Relaxed structures from a DFT study of interstitial O near the interface of amorphous Al2O3 on amorphous InGaZn4O7

They can include metastable forms and reference structures, such as a clean host or a free molecule. Learned potentials proposed many of the starting structures, and made any amorphous part.

A periodic cell (Al52Ga11In11O156Zn44), relaxed in r2SCAN:
274
Lattice="11 0 0 0 11 0 0 0 25.5228" pbc="T T T"
O 5.388 3.77 0.09
Zn 3.482 4.403 0.056
Zn 0.657 1.45 0.227
O 8.548 7.733 0.206
Al 10.574 4.613 0.384
Zn 2.202 7.005 0.435
Ga 6.589 0.487 0.527
Zn 10.495 7.861 0.504
Zn 5.083 8.628 0.451
O 6.986 9.715 0.602
In 7.515 5.821 0.668
O 3.2 8.858 0.81
Zn 8.637 2.265 1.405
O 4.024 1.72 1.499
O 2.974 5.623 1.457
O 6.003 7.178 1.467
O 10.456 1.554 1.84
O 7.735 3.971 2.017
O 6.893 1.346 2.13
O 0.869 7.571 2.122
In 7.749 8.446 2.145
In 5.657 3.131 2.205
O 10.804 4.476 2.164
Zn 4.446 6.495 2.409
Zn 1.34 5.664 2.6
O 8.7 6.598 2.597
Zn 2.347 8.885 2.663
Zn 10.742 10.878 2.78
Ga 3.099 0.926 2.89
O 1.69 10.688 2.941
O 9.546 9.359 2.962
Zn 0.357 2.753 3.171
O 4.89 4.834 3.291
Zn 10.469 7.664 3.548
In 8.941 4.784 3.62
O 3.792 7.893 3.633
O 2.228 2.43 3.672
O 6.955 9.569 3.677
Zn 6.321 0.597 3.841
O 4.406 10.964 3.772
O 5.452 2.48 4.371
Zn 5.247 8.96 4.436
O 1.961 5.434 4.454
In 3.451 3.806 4.643
Ga 8.665 10.015 4.611
O 10.219 3.343 4.708
O 10.299 0.162 4.79
Zn 5.757 5.73 4.804
O 0.939 8.374 4.839
O 9.961 6.283 5.057
Zn 2.608 7.271 5.084
O 7.571 4.985 5.256
Zn 1.015 10.317 5.258
O 7.678 0.438 5.354
Zn 4.305 0.569 5.628
O 6.368 7.363 5.561
In 0.386 4.805 5.758
O 8.941 8.63 5.798
Zn 9.454 1.579 5.908
Ga 8.146 6.844 5.904
O 4.658 4.654 6.074
O 2.467 0.262 6.156
In 6.458 3.225 6.163
O 5.034 9.765 6.2
In 10.774 7.938 6.602
O 1.853 3.567 6.656
O 3.286 7.713 6.828
Zn 6.631 10.802 6.897
O 5.401 1.46 7.016
Zn 1.55 1.642 7.04
O 8.22 2.471 7.135
Zn 5.388 8.145 7.226
O 0.603 6.159 7.432
O 0.81 9.517 7.416
Zn 2.909 9.614 7.354
O 10.73 1.485 7.593
O 8.753 6.878 7.731
Zn 4.7 5.125 7.954
O 6.266 4.041 8.193
Zn 2.374 6.798 8.226
O 6.768 9.607 8.408
Zn 9.73 2.87 8.539
Ga 2.001 3.839 8.516
O 5.613 6.758 8.533
Zn 4.263 1.192 8.561
Zn 0.08 10.832 8.623
Zn 7.024 2.36 8.779
Zn 7.317 5.622 8.84
O 2.591 2.124 8.894
Zn 10.264 5.725 8.94
O 3.877 10.308 8.913
O 3.144 5.125 9.123
In 8.362 8.504 9.142
O 8.813 4.472 9.339
O 0.423 4.014 9.414
O 9.539 10.139 9.675
O 5.716 1.407 9.919
O 2.378 7.731 9.852
O 8.586 2.048 10.07
Zn 5.712 10.231 10.059
O 10.443 7.157 10.237
O 1.182 10.976 10.248
O 7.542 7.078 10.418
Zn 5.535 7.282 10.39
In 2.862 9.616 10.671
Ga 8.58 0.372 10.803
In 2.162 1.707 10.978
Ga 1.086 7.271 11.044
Ga 8.447 3.69 11.102
Zn 3.482 5.126 11.208
O 4.779 8.847 11.239
O 6.625 3.917 11.338
O 7.198 10.353 11.328
Ga 5.432 2.487 11.373
Zn 0.427 4.412 11.375
Zn 10.803 9.989 11.396
O 3.729 3.204 11.525
Zn 8.991 6.957 11.728
O 3.509 0.323 11.793
O 9.624 4.956 11.839
O 4.951 6.15 11.946
O 1.715 5.787 12.045
O 1.204 8.816 12.033
O 9.785 0.421 12.181
O 0.73 2.669 12.15
O 9.406 8.652 12.645
Zn 6.491 5.32 12.761
O 8.473 2.66 12.885
Zn 4.744 7.86 12.976
Zn 7.745 9.592 13.015
O 5.652 1.633 13.113
Ga 10.192 1.982 13.116
Al 4.13 0.552 13.398
O 8.018 6.247 13.612
Zn 0.019 8.592 13.682
Zn 9.69 5.309 13.796
O 3.027 7.558 13.888
Zn 4.303 3.288 14.007
Al 2.023 6.098 14.02
Ga 7.119 2.433 14.106
Zn 1.564 2.72 14.146
O 6.347 8.337 14.098
O 3.186 1.688 14.248
O 2.724 4.456 14.23
O 6.186 4.083 14.315
O 0.25 6.692 14.254
O 4.233 10.01 14.324
O 0.192 1.279 14.432
O 10.568 3.769 14.392
O 7.217 10.644 14.607
O 1.237 9.647 14.803
Al 2.86 8.956 14.941
Al 7.586 7.337 14.965
Al 5.785 9.776 15.25
Al 0.378 0.012 15.547
O 7.799 1.894 15.76
O 9.045 7.861 15.851
Al 8.129 0.186 15.984
Al 5.906 4.797 16.029
O 4.364 5.715 16.002
O 1.868 6.046 16.02
O 9.727 10.454 15.98
O 4.566 3.255 16.119
Al 10.776 3.799 16.114
Al 2.991 4.438 16.139
Al 0.231 6.741 16.084
O 6.845 6.39 16.231
O 1.509 3.266 16.272
O 5.308 0.179 16.558
O 10.127 5.45 16.598
O 3.178 8.489 16.602
O 6.331 8.913 16.7
O 7.411 4.174 16.937
O 0.985 0.503 17.044
Al 9.747 8.988 16.98
Al 4.819 1.804 17.086
O 0.358 8.239 17.081
O 9.863 2.869 17.229
Al 3.477 6.528 17.376
Al 1.635 1.991 17.537
Al 7.959 2.557 17.505
Al 8.528 5.419 17.503
O 7.719 10.995 17.727
Al 6.404 7.482 17.793
O 3.092 4.738 17.93
Al 1.945 8.748 17.876
O 3.303 1.567 17.993
Al 6.051 10.268 17.984
O 6.149 2.383 18.154
O 4.997 6.59 18.422
O 7.772 6.632 18.568
O 2.407 7.239 18.618
O 9.503 9.439 18.684
O 1.1 2.937 18.934
O 2.263 10.108 18.948
O 8.787 1.878 19.069
Al 10.18 3.08 19.074
O 9.142 4.579 19.053
O 5.954 8.844 19.08
Al 8.907 0.116 19.242
O 5.12 0.186 19.383
Al 3.361 0.436 19.378
Al 2.519 4.201 19.471
Al 5.728 3.138 19.674
O 6.436 4.723 20.018
O 3.972 3.07 20.144
O 1.134 5.301 20.056
Al 8.183 5.633 20.132
Al 5.174 5.948 20.056
Al 10.031 8.513 20.082
O 0.758 8.446 20.181
O 10.711 0.251 20.318
Al 2.02 6.983 20.327
O 9.361 6.987 20.459
Al 1.231 10.175 20.527
O 3.558 5.562 20.621
Al 5.038 8.627 20.573
O 7.78 10.693 20.577
Al 6.141 0.29 20.904
O 6.525 2.108 20.909
O 10.471 3.058 20.906
O 2.522 0.465 20.972
O 3.313 8.323 20.968
O 5.863 7.142 21.183
Al 0.552 4.351 21.383
Al 10.657 1.469 21.662
O 9.571 9.146 21.685
O 5.309 9.933 21.698
O 5.378 1.719 21.828
Al 3.831 2.734 21.963
O 2.178 3.713 22.026
O 8.403 5.514 22.012
O 1.831 6.644 22.132
Al 9.053 7.27 22.192
Al 8.448 10.422 22.259
O 9.176 1.107 22.512
Al 3.276 5.391 22.518
O 0.978 10.036 22.473
Al 2.985 8.089 22.745
Al 2.222 0.366 22.803
O 4.619 4.124 22.834
O 0.897 1.681 22.947
O 10.832 4.726 22.974
O 7.653 7.901 23.017
O 6.909 0.146 23.068
O 4.215 6.844 23.143
Al 5.992 7.166 23.086
O 3.572 1.458 23.226
Al 8.935 4.534 23.343
O 10.447 7.434 23.295
O 7.52 3.338 23.405
Al 10.639 9.248 23.451
O 3.342 9.802 23.483
Al 5.184 10.337 23.459
Al 7.859 1.604 23.566
Al 0.843 6.349 23.683
Al 1.397 3.341 23.816
O 9.017 9.896 23.941
Al 5.985 4.17 23.973
O 2.236 5.093 24.056
O 6.493 5.827 24.215
O 1.97 7.835 24.233
O 5.793 8.746 24.162
Al 7.724 8.861 24.58
O 5.067 0.353 25.002
Al 2.13 9.527 25.008
O 2.556 2.817 25.108
O 0.069 3.163 25.073
O 9.011 4.836 25.098
O 2.128 0.309 25.207
Al 3.596 1.404 25.214
O 0.314 9.428 25.164
O 7.971 1.454 25.291
O 0.343 6.125 25.453

A periodic cell (Al52Ga11In11O156Zn44, charge +2), relaxed in r2SCAN:
274
Lattice="11 0 0 0 11 0 0 0 25.5228" pbc="T T T"
O 2.197 0.326 0.03
Al 3.643 1.351 0.054
Zn 0.556 1.333 0.184
Zn 3.359 4.389 0.166
O 8.531 7.711 0.184
O 5.343 4.108 0.329
Al 10.672 4.58 0.35
Zn 2.213 7.004 0.413
Zn 10.494 7.913 0.385
Zn 5.093 8.628 0.392
Ga 6.715 0.491 0.493
In 7.526 5.803 0.632
O 6.989 9.704 0.598
O 3.215 8.847 0.809
Zn 8.633 2.327 1.416
O 2.908 5.642 1.53
O 6.012 7.192 1.481
O 3.946 1.885 1.722
O 10.457 1.588 1.854
O 7.751 4.024 2.041
O 6.871 1.405 2.084
O 0.845 7.648 2.098
In 7.741 8.457 2.135
O 10.813 4.487 2.155
In 5.679 3.223 2.296
Zn 4.449 6.503 2.397
Zn 1.273 5.751 2.631
Zn 2.363 8.903 2.628
O 8.741 6.668 2.66
Zn 10.713 10.916 2.774
O 9.526 9.406 2.977
Ga 3.045 0.971 3.058
O 1.673 10.686 3.077
Zn 0.324 2.795 3.188
O 4.821 4.875 3.393
Zn 10.444 7.689 3.518
In 8.93 4.834 3.641
O 3.794 7.915 3.649
O 6.952 9.636 3.679
O 4.402 0.004 3.85
Zn 6.332 0.633 3.817
O 2.152 2.438 3.841
O 5.588 2.478 4.37
Zn 5.269 8.956 4.429
O 1.897 5.507 4.498
Ga 8.674 10.028 4.62
O 10.175 3.374 4.735
In 3.346 3.898 4.704
O 10.301 0.188 4.808
Zn 5.71 5.765 4.874
O 0.916 8.392 4.861
O 9.93 6.324 5.111
Zn 2.601 7.338 5.103
Zn 1.069 10.347 5.134
O 7.542 5.027 5.277
O 7.71 0.469 5.385
O 6.336 7.396 5.61
Zn 4.307 0.54 5.711
In 0.335 4.836 5.795
Zn 9.439 1.571 5.929
Ga 8.125 6.87 5.93
O 8.898 8.673 5.85
In 6.468 3.24 6.147
O 4.647 4.609 6.125
O 2.454 0.229 6.197
O 5.102 9.774 6.197
In 10.749 7.969 6.601
O 1.823 3.584 6.659
O 3.311 7.762 6.87
Zn 6.669 10.803 6.911
Zn 1.523 1.651 7
O 5.416 1.458 7.051
O 8.207 2.474 7.155
Zn 5.365 8.195 7.279
O 0.593 6.193 7.456
O 0.783 9.476 7.525
Zn 2.776 9.613 7.45
O 10.703 1.49 7.578
O 8.714 6.88 7.76
Zn 4.694 5.087 7.995
O 6.298 4.05 8.201
Zn 2.361 6.795 8.235
O 6.702 9.546 8.407
Ga 1.99 3.824 8.523
O 5.606 6.739 8.522
Zn 4.24 1.188 8.581
Zn 9.748 2.883 8.57
Zn 0.047 10.851 8.638
Zn 7.008 2.342 8.779
O 2.554 2.095 8.876
Zn 7.324 5.629 8.855
Zn 10.259 5.742 8.948
O 3.862 10.293 8.938
O 3.13 5.116 9.122
In 8.355 8.499 9.174
O 8.808 4.482 9.348
O 0.401 4.005 9.402
O 9.502 10.155 9.662
O 5.711 1.391 9.921
O 2.381 7.713 9.873
O 8.566 2.046 10.054
Zn 5.68 10.219 10.072
O 10.418 7.161 10.258
O 1.151 10.962 10.266
O 7.519 7.057 10.422
Zn 5.511 7.251 10.394
In 2.836 9.595 10.71
Ga 8.556 0.379 10.801
In 2.149 1.692 10.983
Ga 8.421 3.672 11.115
Ga 1.07 7.257 11.053
Zn 3.46 5.101 11.234
O 4.78 8.829 11.234
O 6.597 3.912 11.321
O 7.194 10.305 11.289
Ga 5.411 2.476 11.38
Zn 0.412 4.39 11.371
Zn 10.771 9.981 11.42
O 3.704 3.178 11.466
Zn 8.97 6.933 11.746
O 3.501 0.301 11.797
O 9.61 4.928 11.835
O 4.941 6.138 11.936
O 1.698 5.761 12.03
O 1.185 8.811 12.037
O 0.717 2.654 12.145
O 9.752 0.419 12.179
O 9.413 8.663 12.618
Zn 6.472 5.293 12.768
O 8.446 2.629 12.855
Zn 4.756 7.839 12.992
Zn 7.744 9.583 13.009
O 5.641 1.616 13.102
Ga 10.18 1.985 13.131
Al 4.134 0.517 13.405
O 8.015 6.235 13.581
Zn 0.012 8.572 13.7
Zn 9.667 5.257 13.795
O 3.016 7.515 13.851
Al 2 6.056 14.006
Ga 7.116 2.404 14.104
Zn 1.578 2.671 14.139
Zn 4.322 3.248 14.076
O 6.369 8.332 14.075
O 2.725 4.409 14.197
O 0.207 6.654 14.193
O 3.201 1.651 14.27
O 6.193 4.062 14.32
O 4.244 9.965 14.317
O 0.227 1.21 14.378
O 10.507 3.688 14.389
O 7.219 10.657 14.572
O 1.256 9.604 14.827
Al 2.875 8.896 14.931
Al 7.583 7.309 14.959
Al 5.809 9.767 15.245
Al 0.381 10.977 15.54
O 7.822 1.891 15.743
O 9.087 7.785 15.806
O 1.801 5.985 15.943
O 9.724 10.394 15.922
Al 8.148 0.179 15.955
O 4.336 5.67 15.992
Al 0.166 6.703 16.03
O 4.595 3.236 16.142
Al 10.757 3.746 16.113
Al 2.937 4.433 16.122
Al 5.907 4.765 16.053
O 1.493 3.234 16.244
O 6.772 6.383 16.186
O 5.339 0.15 16.538
O 10.118 5.39 16.583
O 3.204 8.379 16.573
O 6.441 8.905 16.673
O 0.897 0.538 17.05
O 7.416 4.155 16.973
Al 9.737 8.943 16.952
Al 4.846 1.774 17.099
O 0.344 8.178 17.05
O 9.853 2.845 17.258
Al 3.535 6.496 17.397
Al 1.625 1.994 17.541
Al 7.964 2.506 17.525
Al 8.597 5.321 17.576
O 7.758 0.04 17.704
Al 6.439 7.446 17.773
Al 1.934 8.635 17.821
O 3.294 1.53 17.93
O 3.053 4.723 17.909
Al 6.11 10.244 17.964
O 6.174 2.337 18.189
O 5.051 6.515 18.407
O 7.809 6.587 18.535
O 2.448 7.187 18.616
O 9.475 9.411 18.644
O 2.241 10.039 18.801
O 1.101 2.935 18.934
O 5.963 8.805 19.04
O 8.778 1.89 19.115
Al 10.199 3.042 19.13
O 9.188 4.555 19.127
Al 8.964 0.126 19.241
Al 3.357 0.336 19.241
O 5.119 0.133 19.308
Al 2.53 4.189 19.498
Al 5.775 3.091 19.718
Al 10.025 8.477 20.026
O 3.975 3.112 20.102
O 6.474 4.693 20.062
O 1.138 5.296 20.056
Al 5.199 5.924 20.069
O 0.752 8.401 20.098
O 10.711 0.233 20.216
Al 8.189 5.619 20.169
Al 2.033 6.96 20.323
O 9.361 6.971 20.449
Al 1.211 10.128 20.402
O 7.768 10.752 20.542
O 3.563 5.587 20.608
Al 5.04 8.653 20.553
Al 6.134 0.335 20.847
O 2.477 0.407 20.778
O 10.534 2.992 20.971
O 3.31 8.357 20.967
O 5.94 2.057 21.144
O 5.855 7.163 21.163
Al 0.573 4.347 21.398
O 9.561 9.141 21.623
Al 10.781 1.37 21.666
O 5.309 9.989 21.656
Al 4.313 2.627 21.849
O 2.172 3.772 22.028
O 8.372 5.599 22.055
O 1.842 6.665 22.136
Al 9.046 7.33 22.175
Al 8.402 10.372 22.217
O 0.983 10.05 22.341
O 9.34 0.917 22.533
Al 3.256 5.352 22.486
Al 2.388 0.311 22.57
Al 2.978 8.088 22.747
O 3.993 1.151 22.775
O 4.643 4.127 22.794
O 1.107 1.599 22.942
O 10.848 4.855 22.943
O 6.898 0.24 23.026
O 8.108 3.179 22.968
O 7.62 7.972 22.961
O 4.211 6.835 23.138
Al 5.97 7.232 23.051
Al 9.097 4.66 23.315
O 10.442 7.491 23.301
Al 10.642 9.316 23.374
Al 5.106 10.573 23.393
O 3.277 9.859 23.506
Al 8.047 1.495 23.613
Al 0.845 6.368 23.665
Al 1.664 3.253 23.754
O 6.962 3.043 23.926
O 8.982 9.864 23.912
Al 5.752 4.337 24.138
O 2.272 5.095 24.093
O 5.753 8.853 24.11
O 6.511 5.897 24.2
O 1.958 7.87 24.244
Al 7.685 8.861 24.556
O 3.045 2.744 24.764
Al 2.142 9.583 25.024
O 5.096 0.445 25.094
O 0.415 3.174 25.106
O 9.063 4.723 25.1
O 0.318 9.555 25.093
O 8.254 1.288 25.34
O 0.336 6.149 25.441

A periodic cell (Al52Ga11In11O156Zn44, charge -1, net moment 1 μB), relaxed in r2SCAN:
274
Lattice="11 0 0 0 11 0 0 0 25.5228" pbc="T T T"
Zn 0.737 1.443 0.114
Zn 3.367 4.338 0.202
Al 10.536 4.637 0.338
Zn 2.327 6.895 0.287
O 8.579 7.675 0.269
Ga 6.596 0.512 0.416
O 5.401 4.304 0.419
Zn 5.078 8.826 0.362
Zn 10.533 7.855 0.516
O 7.075 9.727 0.555
In 7.384 5.742 0.833
O 3.156 8.818 0.775
O 5.893 7.26 1.345
Zn 8.654 2.201 1.417
O 3.941 1.771 1.518
O 2.896 5.623 1.547
O 10.517 1.539 1.798
O 6.839 1.29 2.083
O 7.75 3.832 2.102
In 7.704 8.446 2.12
O 10.719 4.522 2.159
O 0.776 7.611 2.187
In 5.653 3.094 2.274
Zn 4.449 6.504 2.377
Zn 1.244 5.722 2.597
Zn 2.35 8.85 2.584
O 8.27 6.495 2.69
Zn 10.682 10.859 2.698
Ga 3.067 0.944 2.898
O 9.521 9.326 2.978
O 1.667 10.662 2.966
Zn 0.333 2.782 3.131
O 4.891 4.864 3.328
In 8.912 4.759 3.644
O 3.773 7.896 3.631
O 2.192 2.432 3.713
Zn 10.53 7.759 3.684
O 6.937 9.563 3.682
Zn 6.298 0.562 3.807
O 4.363 10.971 3.783
O 5.446 2.465 4.386
Zn 5.235 8.941 4.436
O 1.927 5.467 4.458
In 3.422 3.85 4.636
Ga 8.652 10.019 4.608
O 10.224 3.342 4.722
O 10.293 0.17 4.751
Zn 5.783 5.733 4.817
O 9.94 6.31 4.998
O 0.961 8.43 4.956
Zn 1.1 10.401 5.012
Zn 2.617 7.283 5.098
O 7.669 0.442 5.343
O 7.581 4.967 5.331
Zn 4.279 0.547 5.644
O 6.381 7.366 5.586
In 0.369 4.829 5.753
O 8.96 8.651 5.813
Zn 9.448 1.575 5.894
Ga 8.164 6.853 5.899
O 4.648 4.65 6.084
O 2.425 0.212 6.17
In 6.442 3.218 6.175
O 5.038 9.76 6.194
O 1.828 3.56 6.65
In 10.777 8.012 6.691
O 3.298 7.695 6.851
Zn 6.626 10.802 6.886
O 5.381 1.45 7.019
Zn 1.527 1.633 7.014
O 8.209 2.446 7.145
Zn 5.375 8.142 7.231
O 0.587 6.167 7.424
Zn 2.854 9.589 7.387
O 10.717 1.456 7.596
O 8.773 6.897 7.735
O 0.864 9.382 7.719
Zn 4.692 5.128 7.957
O 6.252 4.029 8.211
Zn 2.35 6.807 8.248
O 6.761 9.62 8.413
Zn 9.721 2.859 8.532
Ga 1.995 3.821 8.506
O 5.624 6.753 8.541
Zn 4.253 1.177 8.568
Zn 0.086 10.848 8.667
Zn 7.017 2.346 8.784
Zn 7.314 5.616 8.836
O 2.576 2.102 8.883
Zn 10.262 5.721 8.936
O 3.873 10.293 8.923
O 3.132 5.108 9.117
In 8.347 8.514 9.146
O 8.807 4.47 9.335
O 0.413 3.998 9.402
O 9.529 10.138 9.699
O 5.713 1.396 9.925
O 2.461 7.663 9.919
O 8.586 2.043 10.076
Zn 5.709 10.231 10.071
O 10.475 7.125 10.256
O 1.187 10.98 10.295
O 7.551 7.079 10.423
Zn 5.535 7.277 10.396
In 2.863 9.601 10.68
Ga 8.577 0.372 10.824
In 2.182 1.702 10.985
Ga 8.447 3.683 11.101
Ga 1.112 7.248 11.064
Zn 3.489 5.12 11.2
O 6.627 3.908 11.347
O 4.793 8.844 11.253
O 7.193 10.355 11.346
Ga 5.435 2.478 11.38
Zn 0.429 4.4 11.36
Zn 10.799 9.979 11.414
O 3.734 3.193 11.501
Zn 9.007 6.944 11.724
O 3.529 0.311 11.801
O 9.628 4.938 11.838
O 4.961 6.137 11.947
O 1.21 8.804 12.035
O 0.745 2.667 12.15
O 1.724 5.755 12.062
O 9.787 0.42 12.196
O 9.417 8.643 12.642
Zn 6.495 5.308 12.773
O 8.479 2.651 12.888
Zn 4.756 7.845 12.981
Zn 7.754 9.572 13.019
O 5.667 1.625 13.12
Ga 10.208 1.987 13.122
Al 4.153 0.532 13.405
O 8.031 6.233 13.613
Zn 0.029 8.573 13.684
Zn 9.7 5.288 13.794
O 3.036 7.536 13.885
Al 2.033 6.072 14.021
Ga 7.137 2.42 14.119
Zn 1.596 2.703 14.135
Zn 4.341 3.258 14.058
O 6.36 8.311 14.108
O 2.766 4.435 14.228
O 0.248 6.673 14.237
O 3.214 1.668 14.262
O 6.207 4.072 14.331
O 4.252 9.989 14.331
O 0.231 1.253 14.406
O 10.572 3.737 14.381
O 7.237 10.619 14.61
O 1.254 9.62 14.803
Al 2.877 8.93 14.945
Al 7.602 7.316 14.974
Al 5.804 9.759 15.261
Al 0.396 10.993 15.531
O 7.802 1.877 15.772
O 9.066 7.847 15.848
Al 8.149 0.173 15.984
O 4.388 5.704 16.01
O 1.861 6.013 15.986
O 9.745 10.433 15.958
Al 10.79 3.765 16.106
Al 2.998 4.437 16.14
Al 5.922 4.763 16.058
Al 0.228 6.716 16.07
O 1.53 3.244 16.245
O 4.619 3.236 16.163
O 6.896 6.349 16.248
O 5.362 0.161 16.556
O 10.125 5.417 16.569
O 3.2 8.468 16.604
O 6.351 8.875 16.701
O 0.989 0.486 17.028
O 7.404 4.126 16.969
Al 9.77 8.978 16.975
Al 4.869 1.776 17.134
O 0.372 8.206 17.077
O 9.881 2.826 17.211
Al 3.534 6.5 17.412
Al 1.663 1.966 17.51
Al 7.979 2.524 17.546
Al 8.537 5.374 17.497
O 7.76 10.977 17.727
Al 6.458 7.452 17.814
O 3.096 4.736 17.916
Al 1.958 8.715 17.872
O 3.319 1.51 17.959
Al 6.095 10.232 17.987
O 6.187 2.313 18.254
O 5.054 6.555 18.442
O 7.8 6.571 18.589
O 2.437 7.218 18.616
O 9.527 9.421 18.68
O 1.125 2.917 18.89
O 2.233 10.083 18.934
O 9.192 4.535 19.022
O 8.828 1.87 19.082
Al 10.237 3.05 19.074
O 6.066 8.805 19.089
O 5.104 0.095 19.34
Al 8.963 0.114 19.262
Al 3.349 0.39 19.356
Al 2.551 4.17 19.465
Al 5.717 3.033 19.796
O 3.908 3.038 20.077
O 6.487 4.62 20.07
O 1.194 5.273 20.058
Al 8.262 5.561 20.135
Al 5.257 5.888 20.074
Al 10.061 8.473 20.062
O 0.788 8.426 20.217
O 10.702 0.241 20.319
Al 2.091 6.943 20.333
O 9.449 6.921 20.425
Al 1.224 10.167 20.543
O 3.637 5.53 20.613
Al 5.114 8.591 20.564
O 7.765 10.813 20.57
Al 6.108 0.314 20.884
O 10.554 3.035 20.893
O 3.4 8.27 20.942
O 2.527 0.43 20.96
O 5.766 1.989 21.223
O 5.955 7.109 21.181
Al 0.635 4.318 21.402
O 9.471 9.112 21.615
Al 10.699 1.468 21.691
O 5.343 9.931 21.661
Al 4.031 2.617 21.893
O 2.296 3.685 22.031
O 8.525 5.44 21.971
O 1.935 6.615 22.121
Al 9.138 7.219 22.159
Al 8.433 10.451 22.238
O 9.201 1.093 22.519
Al 3.344 5.298 22.521
O 0.938 10.083 22.473
Al 3.063 8.005 22.725
Al 2.27 0.359 22.837
O 4.652 4.024 22.833
O 0.964 1.699 22.953
O 0.147 4.73 23.017
O 6.849 0.231 23.057
O 3.867 1.228 23.077
O 4.297 6.768 23.149
Al 6.052 7.081 23.072
O 7.763 7.664 23.131
O 10.528 7.451 23.232
O 7.396 3.258 23.43
O 3.352 9.707 23.421
Al 5.142 10.333 23.413
Al 8.205 4.809 23.538
Al 10.646 9.247 23.452
Al 7.902 1.605 23.594
Al 0.886 6.314 23.64
Al 1.435 3.437 23.774
O 8.986 9.845 23.884
O 6.612 5.574 24.044
Al 5.822 3.885 24.139
O 2.377 5.156 24.132
O 5.872 8.703 24.065
O 1.982 7.825 24.191
Al 7.758 8.774 24.594
O 2.717 2.786 24.899
Al 2.142 9.504 24.948
O 2.201 0.314 25.032
O 5.476 2.302 24.998
Al 3.793 1.409 25.159
O 0.221 3.211 25.155
O 8.919 4.834 25.166
O 0.323 9.442 25.155
O 4.965 10.953 25.156
O 8.136 1.345 25.294
O 0.355 6.136 25.442
